Relaxed structures: amorphous SiO2/HfO2 with an oxide layer of 50% Eu and 50% Lu

Each slab has the added oxide between SiO2 below and HfO2 above. Learned potentials melted, quenched and relaxed it. DFT then relaxed only its middle, for up to 12 steps.

A slab (Eu4Hf24Lu4O108Si24), relaxed in r2SCAN:
164
Lattice="10.5 0 0 0 10.5 0 0 0 29" pbc="T T F"
O 6.786 10.088 5.135
O 9.535 0.22 5.34
O 4.285 0.281 5.328
O 1.712 0.873 5.264
O 4.627 8.132 5.395
O 4.343 5.45 5.642
O 7.779 2.079 5.695
O 3.583 2.873 5.687
O 2.183 6.984 5.71
Si 5.308 9.598 5.746
Si 8.001 0.454 5.873
Si 3.167 1.306 5.896
O 9.868 6.897 6.019
Si 0.483 0.132 6.075
Si 3.774 6.914 6.106
O 8.024 4.979 6.286
O 0.832 9.074 6.349
Si 4.42 4.039 6.47
Si 0.841 7.464 6.498
Si 7.532 3.424 6.618
O 5.934 3.531 6.677
Si 8.569 6.41 6.909
O 7.524 7.674 7.151
O 5.565 9.463 7.343
O 7.997 10.326 7.402
O 0.487 0.898 7.522
O 3.092 1.121 7.501
O 3.866 6.94 7.751
Si 7.041 9.083 7.904
O 8.294 2.97 7.97
O 3.903 4.361 7.984
O 1.005 6.893 8.022
O 9.058 6.115 8.419
Si 1.804 0.98 8.467
Si 3.947 5.738 8.857
Si 10.434 6.512 9.13
O 1.768 10.106 9.329
O 5.456 5.993 9.395
Si 7.985 2.79 9.55
O 7.032 8.789 9.497
O 1.879 2.2 9.556
O 6.943 1.58 9.732
O 7.209 4.138 9.914
O 2.829 5.731 9.962
O 9.262 2.656 10.535
Si 6.414 5.351 10.496
O 0.131 6.648 10.646
O 7.487 6.492 10.896
Si 1.425 9.978 10.916
Si 7.046 8.085 10.977
O 5.142 0.167 11.076
O 10.33 10.209 11.116
Si 6.404 1.096 11.203
Si 2.179 2.296 11.168
O 2.142 8.647 11.456
O 3.536 3.073 11.593
O 2.231 0.724 11.673
O 8.487 8.494 11.662
O 7.741 0.396 11.839
O 5.495 4.947 11.772
O 0.956 3.08 11.878
Eu 2.248 6.448 11.937
Si 9.816 3.194 12.005
O 5.798 8.094 11.969
O 6.053 2.422 12.109
Si 9.039 9.993 12.114
O 9.418 4.702 12.241
Si 4.893 3.504 12.424
Eu 4.069 9.499 12.561
Lu 9.39 6.672 12.706
O 9.321 2.253 13.245
O 0.803 6.836 13.555
O 3.611 7.191 13.608
O 9.525 9.792 13.595
O 4.662 4.075 13.884
Eu 5.622 6.128 14.066
O 4.755 0.287 14.207
O 7.986 6.506 14.234
O 2.119 9.619 14.281
O 7.236 1.306 14.6
Si 8.534 2.276 14.71
Hf 2.104 7.804 14.974
O 8.182 3.786 15.107
Si 6.092 0.312 15.16
Lu 0.119 10.291 15.248
O 6.484 9.287 15.494
O 9.5 1.584 15.823
Lu 3.31 0.11 15.939
Hf 8.336 5.566 15.918
O 1.539 1.228 15.971
O 6.228 5.703 16.134
O 0.585 8.431 16.161
O 10.273 5.75 16.422
O 3.335 8.456 16.371
O 5.384 0.977 16.515
Hf 0.289 1.852 17.484
Eu 6.365 8.557 17.637
O 9.659 3.544 17.709
O 7.902 6.676 17.778
O 10.366 10.348 17.763
O 7.68 10.462 17.948
O 1.732 3.306 17.972
Hf 0.635 5.034 18.031
Hf 1.222 8.744 18.044
O 2.467 10.354 17.952
O 1.858 6.724 18.069
O 7.005 3.238 18.155
Lu 6.067 5.226 18.225
Hf 6.215 1.352 18.377
O 4.171 4.75 18.848
O 5.067 7.109 18.763
O 5.249 10.034 18.898
O 4.465 1.907 19.199
O 10.114 8.383 19.303
O 9.837 1.675 19.39
Hf 8.964 10.289 19.416
Hf 8.586 3.347 19.457
O 9.893 5.229 19.547
Hf 3.331 6.618 19.49
Hf 3.498 0.013 19.603
Hf 3.028 3.27 19.554
Hf 8.726 6.9 19.608
O 2.489 8.579 19.889
O 7.378 5.135 20.014
O 7.589 8.58 19.962
O 2.127 1.51 20.105
O 7.42 1.528 20.052
O 2.04 5.037 20.075
O 3.384 3.312 21.661
O 8.635 3.308 21.657
O 3.384 6.81 21.66
O 8.633 6.806 21.658
O 3.384 10.309 21.66
O 8.633 10.306 21.658
O 0.856 3.308 21.856
O 6.106 3.307 21.855
O 0.856 6.809 21.855
O 6.105 6.807 21.853
O 0.856 10.309 21.856
O 6.105 10.307 21.853
Hf 1.968 1.559 22.144
Hf 7.218 1.557 22.14
Hf 1.969 5.06 22.144
Hf 7.219 5.057 22.14
Hf 1.97 8.559 22.143
Hf 7.218 8.558 22.141
Hf 4.633 3.307 23.245
Hf 9.881 3.307 23.244
Hf 4.632 6.807 23.244
Hf 9.881 6.806 23.243
Hf 4.632 10.306 23.245
Hf 9.882 10.306 23.244
O 3.335 1.56 23.618
O 8.584 1.56 23.615
O 3.335 5.064 23.62
O 8.585 5.059 23.616
O 3.335 8.56 23.619
O 8.584 8.558 23.616
O 0.527 1.557 23.668
O 5.777 1.557 23.666
O 0.525 5.057 23.666
O 5.777 5.056 23.666
O 0.527 8.558 23.668
O 5.778 8.556 23.664

A slab (Eu4Hf24Lu4O108Si24), relaxed in r2SCAN:
164
Lattice="10.5 0 0 0 10.5 0 0 0 29" pbc="T T F"
O 10.209 9.089 5.25
O 7.659 10.104 5.24
O 9.969 1.146 5.337
O 5.078 9.391 5.315
O 5.818 1.536 5.355
O 4.571 6.675 5.431
O 2.568 8.235 5.45
O 1.618 2.688 5.6
Si 6.171 0 5.816
O 4.926 4.071 5.802
O 2.42 5.132 5.841
Si 9.177 10.267 5.77
Si 4.148 8.184 5.904
O 7.561 3.459 5.989
Si 1.2 8.951 5.964
O 1.77 10.483 5.976
Si 0.911 1.338 6.106
Si 6.017 2.934 6.194
Si 4.015 5.354 6.219
Si 1.333 4.062 6.435
O 10.188 4.301 6.442
Si 8.727 3.839 7.079
O 0.701 8.116 7.268
O 6.209 0.022 7.446
O 9.097 10.41 7.41
O 4.386 8.223 7.527
O 0.667 1.459 7.706
O 5.759 2.565 7.765
O 4.184 5.686 7.828
O 8.077 5.046 7.94
O 1.819 3.884 7.956
O 8.884 2.545 8.052
Si 9.695 1.157 8.296
Si 5.887 1.155 8.556
Si 4.749 7.035 8.587
O 6.361 6.863 8.797
Si 0.97 7.788 8.803
O 1.454 6.284 9.012
Si 7.398 5.693 9.248
O 9.953 8.149 9.309
O 4.52 0.924 9.438
Si 1.643 4.687 9.379
O 1.879 8.929 9.551
O 6.976 0.929 9.738
O 9.73 0.726 9.867
O 0.201 4.217 10.036
O 3.992 7.277 9.957
O 8.561 6.232 10.22
O 6.603 4.712 10.253
O 2.825 4.444 10.415
Si 9.339 7.551 10.668
Si 4.389 0.366 10.935
O 5.115 9.325 11.115
Si 1.976 9.463 11.056
O 2.818 0.335 11.153
Si 10.122 0.824 11.439
Si 4.266 7.882 11.417
Lu 7.252 10.347 11.41
Si 10.158 3.704 11.466
O 8.336 8.554 11.504
O 8.546 3.578 11.587
O 0.12 7.38 11.629
O 0.31 2.222 11.732
O 0.607 10.014 11.743
Si 7.129 4.405 11.804
O 2.823 8.417 11.989
Lu 3.932 4.574 12.124
O 4.946 6.693 12.222
O 5.128 1.001 12.269
O 5.866 3.622 12.388
O 8.929 0.463 12.466
O 0.192 4.566 12.693
O 7.39 5.677 12.808
Lu 10.158 8.633 13.176
O 3.445 2.915 13.296
O 2.504 5.686 13.469
Si 4.407 1.708 13.652
Si 0.905 5.49 13.763
Hf 6.138 6.686 14.027
O 10.426 6.749 14.096
O 4.854 8.26 14.325
O 3.56 0.533 14.49
O 1.234 9.036 14.6
O 5.211 5.185 14.848
O 5.485 1.96 14.883
Hf 3.232 9.036 15.101
O 1.026 4.787 15.258
Lu 3.222 5.156 15.52
O 7.417 7.027 15.479
Eu 6.51 3.63 16.079
Eu 0.308 7.532 16.149
O 2.707 7.219 16.177
O 8.397 2.486 16.282
O 3.459 3.205 16.417
Hf 4.202 1.293 16.542
Eu 10.119 3.797 16.703
O 9.084 8.847 16.688
O 3.841 9.859 16.799
Eu 7.999 0.283 17.224
O 9.425 5.917 17.262
Hf 7.821 7.209 17.395
O 6.01 1.792 17.461
O 1.062 2.405 17.708
O 6.597 5.505 17.692
O 6.685 8.931 17.762
O 3.833 5.394 17.866
O 1.289 8.64 17.899
O 1.335 5.39 18.035
Hf 2.6 7.073 18.259
Hf 2.743 3.596 18.371
O 3.688 1.677 18.514
O 9.44 0.35 18.875
O 9.603 3.779 19.037
O 9.321 7.485 19.226
Hf 5.436 5.44 19.318
O 4.209 7.55 19.257
Hf 0.158 2.001 19.436
Hf 10.297 5.683 19.363
Hf 5.674 8.855 19.436
Hf 0.093 9.142 19.38
Hf 5.429 2.138 19.476
O 4.216 3.811 19.713
O 6.336 0.279 19.85
O 6.632 3.742 19.855
O 1.345 7.17 19.93
O 6.659 7.188 19.88
O 1.256 0.255 19.953
O 1.499 3.552 19.984
O 0.168 1.984 21.531
O 5.419 1.986 21.535
O 0.173 5.487 21.534
O 5.422 5.485 21.535
O 0.171 8.989 21.534
O 5.422 8.988 21.536
O 2.697 1.986 21.733
O 7.947 1.985 21.731
O 2.7 5.484 21.732
O 7.95 5.486 21.729
O 2.7 8.986 21.732
O 7.948 8.986 21.738
Hf 1.586 0.235 22.017
Hf 6.836 0.235 22.021
Hf 1.586 3.736 22.018
Hf 6.835 3.735 22.018
Hf 1.588 7.235 22.018
Hf 6.837 7.235 22.02
Hf 4.171 1.985 23.123
Hf 9.423 1.984 23.119
Hf 4.174 5.484 23.122
Hf 9.422 5.484 23.119
Hf 4.173 8.986 23.121
Hf 9.426 8.984 23.122
O 0.221 0.236 23.491
O 3.028 0.236 23.544
O 5.47 0.237 23.493
O 8.28 0.237 23.547
O 0.218 3.735 23.489
O 3.027 3.736 23.547
O 5.469 3.734 23.492
O 8.278 3.735 23.542
O 0.22 7.237 23.49
O 3.03 7.236 23.544
O 5.47 7.234 23.492
O 8.279 7.233 23.546

A slab (Eu4Hf24Lu4O108Si24), relaxed in r2SCAN:
164
Lattice="10.5 0 0 0 10.5 0 0 0 30" pbc="T T F"
O 7.376 3.233 5.362
O 6.539 0.26 5.77
Si 7.037 1.801 6.147
O 9.09 5.178 6.262
O 6.461 5.6 6.316
Si 7.638 4.477 6.403
O 8.537 1.467 6.675
O 10.352 9.984 6.732
O 4.227 7.091 6.776
O 6.605 8.215 6.835
O 5.668 2.308 6.887
O 0.634 2.072 6.955
O 10.481 7.232 6.99
Si 6.073 9.755 6.987
Si 5.798 6.813 7.145
O 4.453 9.65 7.124
Si 9.944 0.983 7.261
O 2.06 8.692 7.257
O 3.15 3.108 7.352
O 0.946 4.693 7.364
Si 10.15 5.696 7.387
Si 0.469 8.68 7.507
Si 3.575 8.362 7.594
Si 1.544 3.213 7.693
O 7.687 3.846 7.901
Si 4.573 2.698 8.013
O 6.627 10.364 8.402
O 5.784 6.479 8.752
O 9.738 0.863 8.862
O 5.279 3.87 8.927
O 9.519 5.755 8.881
O 4.537 1.378 8.969
O 0.088 8.867 9.089
O 3.736 7.984 9.183
O 1.504 2.949 9.281
Si 6.876 3.673 9.285
Si 5.978 0.838 9.534
O 7.027 2.093 9.655
Si 10.426 10.299 9.884
Si 4.934 7.189 9.952
O 1.321 0.502 10.354
O 7.524 4.621 10.438
Si 8.887 5.644 10.39
Si 1.739 2.049 10.609
O 5.897 8.165 10.819
O 5.468 0.381 10.995
O 4.413 6.04 10.987
O 8.171 6.954 10.965
O 3.258 2.124 11.072
O 9.526 10.099 11.175
O 9.905 5.006 11.466
O 2.086 5.124 11.556
O 0.815 2.792 11.728
Si 4.621 1.599 11.759
O 5.613 2.839 11.907
Si 7.046 7.739 11.909
Si 0.773 4.363 12.115
Si 3.305 5.932 12.228
Lu 6.132 4.659 12.49
O 10.36 7.873 12.512
Si 9.45 9.203 12.525
O 7.842 8.935 12.621
O 2.924 7.324 12.934
O 6.356 6.795 13.049
O 4.07 1.007 13.138
O 4.14 5.114 13.39
O 7.79 3.949 13.633
O 0.836 4.545 13.748
O 10.047 9.981 13.826
Lu 1.158 8.265 14.123
O 5.375 9.384 14.263
Si 4.123 10.408 14.293
O 2.7 9.662 14.463
Eu 4.637 7.284 14.633
O 7.613 1.185 14.687
Si 7.632 2.794 14.825
Lu 9.603 5.024 14.761
O 9.896 7.071 15.394
O 2.152 6.808 15.493
O 9.043 3.184 15.571
Lu 9.457 0.211 15.742
O 4.274 0.706 15.717
O 6.376 3.339 15.705
Eu 2.603 4.55 15.807
O 7.552 6.313 16.119
O 8.138 8.993 16.208
Eu 6.307 10.379 16.236
O 4.638 5.589 16.281
O 0.644 9.086 16.29
Si 8.65 7.484 16.409
Eu 2.19 0.249 16.544
O 0.434 1.561 16.497
O 0.342 4.797 16.575
O 4.854 8.333 16.794
Hf 6.406 4.876 16.98
O 2.958 2.719 17.15
Hf 0.964 7.129 17.071
O 8.322 1.343 17.295
Hf 10.026 3.085 17.437
O 8.274 4.318 17.945
O 9.438 7.375 17.908
O 2.465 5.827 17.998
Hf 4.135 7.229 18.21
O 5.641 0.706 18.318
O 2.253 8.264 18.257
O 5.656 3.317 18.384
O 5.754 5.975 18.624
O 2.364 0.569 18.72
Hf 3.939 2.011 18.7
Hf 7.426 2.158 18.886
O 0.552 4.067 19.057
O 9.324 2.541 19.362
O 7.478 8.954 19.582
O 4.293 8.702 19.671
Hf 2.033 5.043 19.845
O 3.572 3.588 19.89
Hf 9.078 4.601 19.929
Hf 9.138 8.008 19.919
Hf 2.321 9.505 19.883
Hf 5.406 4.621 20.013
Hf 5.837 10.018 19.992
O 0.39 9.041 20.069
O 7.253 3.771 20.314
O 3.855 6.103 20.383
O 0.319 6.194 20.405
O 7.985 6.346 20.363
O 4.108 0.812 20.465
O 7.208 0.987 20.453
O 2.2 4.944 22.035
O 5.694 4.945 22.034
O 9.197 4.95 22.029
O 2.194 10.196 22.032
O 5.703 10.197 22.03
O 9.193 10.198 22.032
O 2.196 2.22 22.232
O 5.699 2.221 22.225
O 9.197 2.226 22.216
O 2.199 7.47 22.227
O 5.697 7.472 22.223
O 9.196 7.473 22.225
Hf 0.444 1.108 22.516
Hf 3.946 1.108 22.515
Hf 7.449 1.105 22.514
Hf 0.446 6.359 22.515
Hf 3.947 6.356 22.519
Hf 7.446 6.357 22.515
Hf 2.197 3.693 23.619
Hf 5.699 3.69 23.616
Hf 9.197 3.692 23.611
Hf 2.197 8.942 23.615
Hf 5.698 8.942 23.614
Hf 9.196 8.942 23.616
O 0.442 2.544 24.042
O 3.948 2.543 24.042
O 7.451 2.541 24.039
O 0.445 4.985 23.986
O 3.946 4.984 23.993
O 7.445 4.982 23.985
O 0.446 7.794 24.041
O 3.948 7.794 24.043
O 7.445 7.791 24.042
O 0.442 10.235 23.987
O 3.947 10.235 23.984
O 7.446 10.234 23.99

A slab (Eu4Hf24Lu4O108Si24), relaxed in r2SCAN:
164
Lattice="10.5 0 0 0 10.5 0 0 0 29" pbc="T T F"
O 6.931 1.698 5.132
O 6.355 4.455 5.362
O 7.755 9.486 5.356
O 8.863 3.273 5.481
O 6.727 7.056 5.631
O 9.401 7.14 5.719
Si 7.271 3.165 5.776
Si 6.895 0.259 5.934
O 5.298 10.439 5.936
O 0.881 2.665 5.969
O 4.234 6.1 6.046
Si 8.002 7.991 6.018
Si 5.842 5.8 6.177
O 1.516 6.285 6.185
O 3.029 1.208 6.554
Si 10.006 3.238 6.618
O 3.01 3.944 6.576
Si 10.464 6.344 6.725
Si 2.876 5.554 6.77
Si 2.219 2.569 6.888
Si 4.367 0.51 7.139
O 10.113 4.796 7.064
O 7.133 3.147 7.389
O 7.339 0.576 7.492
O 8.03 8.326 7.603
O 6.109 5.636 7.764
O 9.803 2.257 7.937
O 5.075 1.674 8.042
O 10.271 7.116 8.149
O 4.183 9.731 8.102
Si 6.678 1.872 8.259
O 2.779 5.827 8.37
O 1.797 2.549 8.468
Si 4.706 5.971 8.726
Si 8.895 7.682 8.807
Si 0.4 2.051 9.092
O 4.737 7.528 9.148
Si 3.619 8.732 9.281
O 0.33 0.482 9.368
O 2.154 7.954 9.425
O 6.946 1.645 9.842
O 4.786 4.84 9.832
O 9.374 8.926 9.792
O 8.461 6.588 9.908
O 1.272 5.111 10.175
Si 1.829 6.648 10.399
O 0.113 2.81 10.47
Si 10.013 10.214 10.534
O 3.466 9.657 10.604
Si 7.133 0.589 11.105
O 8.817 0.586 11.239
Si 0.503 4.165 11.244
O 6.762 9.549 11.245
O 3.207 6.411 11.258
Si 9.368 6.566 11.282
O 0.464 7.161 11.264
Si 4.313 5.169 11.365
O 9.584 4.975 11.612
O 0.783 10.013 11.597
Si 2.432 9.913 11.839
O 5.734 5.692 11.996
O 3.715 3.925 12.094
O 6.108 1.241 12.344
O 3.203 0.705 12.524
O 8.764 7.448 12.454
O 1.043 3.866 12.722
O 2.34 8.661 12.88
Si 4.749 0.635 13.162
O 7.683 4.319 13.431
Si 6.382 5.305 13.439
Eu 7.123 8.771 13.357
Lu 0.209 8.178 13.516
O 4.922 9.549 13.51
Lu 9.793 4.325 13.909
O 9.296 9.708 13.894
Eu 2.885 3.553 14.098
O 5.318 4.313 14.213
O 10.458 6.275 14.342
O 6.541 6.667 14.308
O 4.652 1.662 14.458
O 9.326 2.114 14.625
Lu 6.813 2.631 14.625
Hf 3.287 8.488 14.666
O 7.379 0.462 14.905
Si 9.005 0.488 14.877
O 3.689 6.693 15.108
O 1.91 1.75 15.185
O 1.338 8.552 15.376
O 0.472 4.036 15.666
O 4.011 9.811 15.929
Lu 5.299 5.477 16.099
O 10.023 0.272 16.174
O 7.146 3.909 16.207
O 3.68 3.961 16.235
Hf 3.44 1.213 16.35
Hf 0.344 2.274 16.424
Eu 0.54 6.169 16.568
Hf 0.567 9.312 17.294
O 9.7 7.918 17.532
O 2.278 0.006 17.599
O 4.896 1.837 17.585
O 5.35 7.077 17.604
O 2.001 2.404 17.744
O 9.205 2.435 17.768
O 9.278 5.354 17.846
O 1.984 7.857 17.881
Eu 4.058 8.893 18.045
Hf 7.767 3.974 18.117
O 5.564 4.527 18.137
O 1.864 5.125 18.14
Hf 3.526 3.868 18.281
O 0.118 10.462 18.949
O 7.266 0.24 19.006
Hf 8.916 6.87 19.266
Hf 1.98 1.143 19.413
Hf 5.612 1.246 19.402
Hf 9.019 1.195 19.392
Hf 5.63 6.215 19.442
O 4.058 0.036 19.52
O 7.478 5.368 19.528
Hf 2.18 6.574 19.482
O 3.798 5.271 19.719
O 3.645 2.53 19.85
O 7.361 2.645 19.767
O 0.347 2.292 19.95
O 0.295 7.338 19.92
O 3.841 7.717 19.906
O 7.241 7.795 19.854
O 2.041 1.3 21.518
O 5.543 1.3 21.517
O 9.039 1.294 21.515
O 2.035 6.548 21.515
O 9.044 6.544 21.513
O 5.542 6.551 21.512
O 2.042 3.825 21.706
O 5.541 3.826 21.703
O 9.041 3.82 21.709
O 2.041 9.075 21.707
O 5.541 9.077 21.704
O 9.043 9.071 21.706
Hf 0.291 2.706 21.998
Hf 3.791 2.709 21.998
Hf 7.29 2.707 21.999
Hf 0.29 7.955 21.999
Hf 3.789 7.96 21.996
Hf 7.29 7.958 21.994
Hf 2.041 0.042 23.099
Hf 5.542 0.043 23.098
Hf 9.041 0.04 23.098
Hf 2.04 5.293 23.097
Hf 5.541 5.293 23.094
Hf 9.041 5.292 23.098
O 0.289 1.332 23.47
O 3.791 1.334 23.469
O 7.291 1.334 23.473
O 0.292 4.141 23.524
O 3.791 4.144 23.524
O 7.288 4.144 23.524
O 0.288 6.582 23.474
O 3.789 6.584 23.465
O 7.29 6.585 23.465
O 0.291 9.391 23.526
O 3.792 9.392 23.525
O 7.29 9.392 23.521

A slab (Eu4Hf24Lu4O108Si24), relaxed in r2SCAN:
164
Lattice="10.5 0 0 0 10.5 0 0 0 29" pbc="T T F"
O 0.493 5.216 5.039
O 2.573 7.153 5.227
O 10.473 7.84 5.482
O 10.097 2.412 5.642
Si 1.056 6.641 5.664
O 5.292 7.533 5.746
O 3.752 9.564 5.779
O 7.954 8.522 5.892
Si 0.107 3.94 6.031
O 7.368 5.939 6.106
Si 3.743 7.962 6.079
O 5.491 1.182 6.245
Si 6.806 7.455 6.362
Si 9.496 8.738 6.434
O 10.063 10.273 6.369
O 2.925 1.389 6.518
Si 4.159 0.345 6.671
O 1.523 3.655 6.735
O 8.011 1.134 6.779
Si 9.605 1.288 6.751
O 6.892 3.44 6.899
O 9.396 4.462 6.968
Si 7.82 4.749 7.132
Si 6.64 1.864 7.176
O 1.114 6.364 7.256
Si 2.595 2.684 7.408
O 3.295 7.754 7.643
O 3.906 3.559 7.727
O 6.683 7.696 7.974
O 9.544 8.254 7.995
O 10.08 1.79 8.245
O 5.128 5.672 8.195
O 4.412 10.347 8.207
Si 2.109 6.927 8.388
O 6.284 1.548 8.742
O 7.615 5.301 8.65
O 2.072 2.208 8.845
Si 4.027 4.717 8.848
Si 6.416 6.373 8.858
O 2.739 5.652 9.182
O 1.25 7.967 9.34
Si 5.447 0.336 9.392
Si 0.545 2.309 9.412
Si 10.086 8.097 9.506
O 0.07 3.745 9.87
O 6.52 9.793 10.032
O 4.348 3.887 10.228
O 9.665 6.79 10.294
O 9.293 9.357 10.257
O 6.137 6.675 10.411
O 4.581 1.078 10.56
O 0.662 1.3 10.722
Si 7.859 9.58 11.016
Si 4.339 2.564 11.176
Eu 9.897 5.032 11.427
O 2.886 2.404 11.944
Si 6.803 6.844 11.896
O 7.569 8.253 11.932
Si 1.312 1.916 12.046
O 7.878 0.301 12.056
O 5.593 2.809 12.198
O 7.744 5.504 12.166
O 0.592 3.241 12.56
O 1.194 5.922 12.925
O 1.583 8.661 12.863
O 5.714 6.648 13.103
Lu 6.635 1.357 13.247
O 1.296 0.768 13.28
Lu 6.193 4.617 13.406
O 3.834 10.27 13.432
Si 2.285 9.943 13.565
Si 1.563 7.276 13.728
O 7.858 2.948 13.933
O 4.128 4.142 13.953
Eu 1.945 4.149 14.079
O 3.019 7.183 14.443
O 0.372 7.332 14.86
O 10.484 2.731 15.044
O 5.58 1.468 15.106
Si 8.896 3.047 15.203
O 2.066 9.804 15.229
Lu 4.247 10.459 15.506
Lu 0.483 0.716 15.578
O 5.963 5.312 15.59
Hf 4.548 6.827 15.623
O 8.642 4.522 15.806
Eu 4.594 3.322 15.883
O 5.297 8.646 15.87
O 9.674 9.522 15.959
O 2.674 1.902 16.05
O 2.903 5.156 16.093
Si 9.998 7.94 16.055
O 8.478 1.853 16.291
O 8.552 7.202 16.268
Hf 7.551 5.409 17.178
Eu 7.272 8.74 17.44
O 0.484 7.649 17.46
O 5.952 6.841 17.614
O 3.296 7.232 17.55
O 3.585 0.001 17.686
O 1.005 0.254 17.733
O 6.182 3.61 17.652
O 6.392 0.347 17.833
O 1.056 3.55 17.828
Hf 2.336 5.236 17.948
Hf 7.503 2.09 18.021
O 3.565 3.602 17.963
Hf 2.423 1.877 18.066
Hf 2.336 8.93 18.07
O 8.551 3.959 18.384
O 8.448 6.524 18.684
O 9.061 9.143 18.982
O 9.099 1.685 19.183
Hf 4.997 0.081 19.297
Hf 10.228 3.55 19.289
Hf 4.911 7.091 19.318
Hf 10.025 7.325 19.292
Hf 10.283 0.128 19.356
Hf 5.015 3.715 19.388
O 3.858 1.774 19.508
O 0.709 5.495 19.548
O 3.642 5.477 19.484
O 3.722 8.853 19.517
O 6.233 8.827 19.68
O 1.088 8.92 19.742
O 1.07 1.896 19.799
O 6.341 2.026 19.81
O 6.155 5.382 19.842
O 5.125 0.168 21.419
O 10.376 0.165 21.415
O 5.125 3.672 21.422
O 10.377 3.666 21.412
O 5.125 7.168 21.422
O 10.374 7.165 21.412
O 2.405 0.164 21.619
O 7.655 0.164 21.606
O 2.406 3.663 21.616
O 7.655 3.664 21.607
O 2.405 7.166 21.617
O 7.652 7.162 21.614
Hf 1.292 1.914 21.901
Hf 6.54 1.914 21.897
Hf 1.293 5.414 21.897
Hf 6.538 5.412 21.905
Hf 1.292 8.914 21.9
Hf 6.54 8.914 21.899
Hf 3.879 0.164 23.007
Hf 9.126 0.162 22.998
Hf 3.878 3.664 23.008
Hf 9.128 3.662 22.997
Hf 3.878 7.165 23.009
Hf 9.129 7.161 22.998
O 2.733 1.915 23.433
O 5.175 1.918 23.374
O 7.982 1.912 23.421
O 10.423 1.917 23.372
O 2.732 5.415 23.428
O 5.175 5.415 23.384
O 7.983 5.41 23.426
O 10.424 5.412 23.369
O 2.734 8.915 23.432
O 5.177 8.917 23.378
O 7.983 8.915 23.421
O 10.424 8.911 23.372

A slab (Eu4Hf24Lu4O108Si24), relaxed in r2SCAN:
164
Lattice="10.5 0 0 0 10.5 0 0 0 29" pbc="T T F"
O 1.396 0.926 5.127
O 4.021 1.155 5.169
O 2.792 8.955 5.174
O 6.609 2.054 5.322
O 0.823 3.657 5.432
Si 2.76 0.124 5.587
O 9.337 1.757 5.574
O 4.261 6.503 5.624
O 4.731 3.863 5.697
Si 0.438 2.083 5.817
Si 5.057 2.26 5.855
O 1.676 6.366 6.021
Si 2.963 7.455 6.005
O 9.622 5.495 6.234
Si 7.914 2.068 6.327
Si 0.707 5.04 6.371
Si 5.08 5.308 6.422
O 6.716 5.609 6.435
O 8.079 3.522 7.032
Si 8.201 5.135 7.004
O 2.84 0.066 7.206
O 0.707 1.94 7.399
O 7.493 1.018 7.518
O 5.08 1.998 7.468
O 3.342 8.028 7.482
O 5.368 9.921 7.781
O 1.086 4.467 7.883
O 4.499 5.243 7.951
Si 3.788 9.513 7.975
Si 6.01 0.874 8.197
O 8.447 5.785 8.461
Si 0.792 3.009 8.602
O 6.068 7.243 8.909
O 9.79 2.935 9.261
Si 5.063 5.965 9.297
O 3.267 9.582 9.518
Si 7.403 6.447 9.551
O 1.767 2.341 9.658
O 6.163 1.158 9.768
O 10.243 8.949 9.995
O 6.359 5.246 10.085
Eu 1.007 0.255 10.158
O 3.775 6.155 10.259
O 8.2 7.325 10.639
Si 9.505 2.855 10.857
O 7.912 2.648 11.016
O 3.996 0.864 11.119
O 3.792 3.732 11.142
Si 3.629 9.759 11.112
Si 6.72 1.607 11.224
Si 9.524 8.16 11.178
O 10.032 4.302 11.368
O 10.192 1.516 11.501
Si 3.455 5.253 11.583
O 4.607 8.652 11.694
Si 4.013 2.308 11.886
O 10.451 6.93 11.907
O 2.183 9.78 11.872
O 7.161 0.225 11.99
O 1.922 5.351 12.107
O 5.659 2.409 12.216
Si 0.306 5.362 12.277
O 9.426 9.146 12.484
O 4.438 5.814 12.772
O 3.085 2.218 13.156
Lu 9.482 0.779 13.436
Si 6.728 9.938 13.386
Hf 4.826 7.742 13.525
O 6.82 8.316 13.552
O 8.933 2.831 13.659
O 10.353 5.126 13.821
O 5.176 10.24 13.812
Eu 0.597 8.251 13.914
Eu 2.868 0.243 14.094
Eu 5.773 4.326 14.349
O 3.084 8.198 14.329
O 0.697 10.418 14.265
O 7.643 0.227 14.486
Si 9.112 4.196 14.495
O 7.796 5.195 14.521
O 5.345 6.493 15.14
O 3.827 4.234 15.479
O 9.454 8.213 15.522
O 3.94 1.437 15.639
Lu 6.021 0.725 15.84
O 1.192 6.996 15.877
Lu 7.357 7.363 15.862
O 9.424 3.726 16.016
Lu 3.295 6.394 16.079
Si 3.406 2.843 16.23
O 6.131 2.949 16.221
O 5.824 9.013 16.178
O 1.828 2.966 16.526
Si 10.258 7.285 16.62
O 9.065 6.229 16.884
O 3.648 7.819 17.718
O 6.609 0.339 17.815
Hf 9.085 4.314 17.808
O 7.024 5.22 17.818
O 0.78 0.067 17.862
O 3.926 2.767 17.855
O 3.333 5.272 17.909
O 0.484 5.226 18.033
Hf 5.87 3.606 18.144
O 0.211 7.914 18.092
O 7.231 7.882 18.069
Hf 5.494 9.05 18.144
O 3.748 10.338 18.096
Hf 1.838 3.755 18.365
Hf 2.06 9.171 18.392
O 7.725 2.852 18.601
O 10.389 2.896 18.688
Hf 0.343 1.106 19.448
Hf 7.024 6.447 19.439
Hf 7.208 1.109 19.529
Hf 3.855 1.239 19.534
Hf 3.707 6.461 19.489
Hf 0.42 6.458 19.568
O 2.128 2.276 19.691
O 5.528 2.347 19.721
O 5.344 7.627 19.683
O 8.973 5.611 19.806
O 2.065 7.665 19.796
O 5.448 5.092 19.868
O 9.018 0.251 19.953
O 5.545 10.321 20.029
O 1.979 5.129 20.061
O 2.022 10.308 20.059
O 0.247 1.079 21.642
O 3.757 1.079 21.644
O 7.247 1.079 21.645
O 0.251 6.33 21.642
O 3.755 6.327 21.643
O 7.249 6.329 21.643
O 0.251 3.799 21.831
O 3.753 3.797 21.833
O 7.255 3.799 21.835
O 0.247 9.05 21.845
O 3.751 9.049 21.842
O 7.245 9.048 21.844
Hf 2.003 4.913 22.12
Hf 5.503 4.915 22.12
Hf 9.003 4.913 22.121
Hf 1.999 10.161 22.126
Hf 5.499 10.165 22.131
Hf 8.995 10.162 22.128
Hf 0.249 2.326 23.225
Hf 3.751 2.326 23.227
Hf 7.251 2.327 23.229
Hf 0.248 7.572 23.232
Hf 3.749 7.573 23.231
Hf 7.246 7.573 23.233
O 1.999 1.027 23.598
O 5.5 1.03 23.608
O 8.996 1.027 23.601
O 2 3.469 23.645
O 5.502 3.473 23.646
O 1.999 6.274 23.598
O 5.5 6.276 23.602
O 8.999 6.276 23.6
O 9.004 3.471 23.651
O 1.999 8.716 23.654
O 5.496 8.72 23.66
O 8.995 8.717 23.656
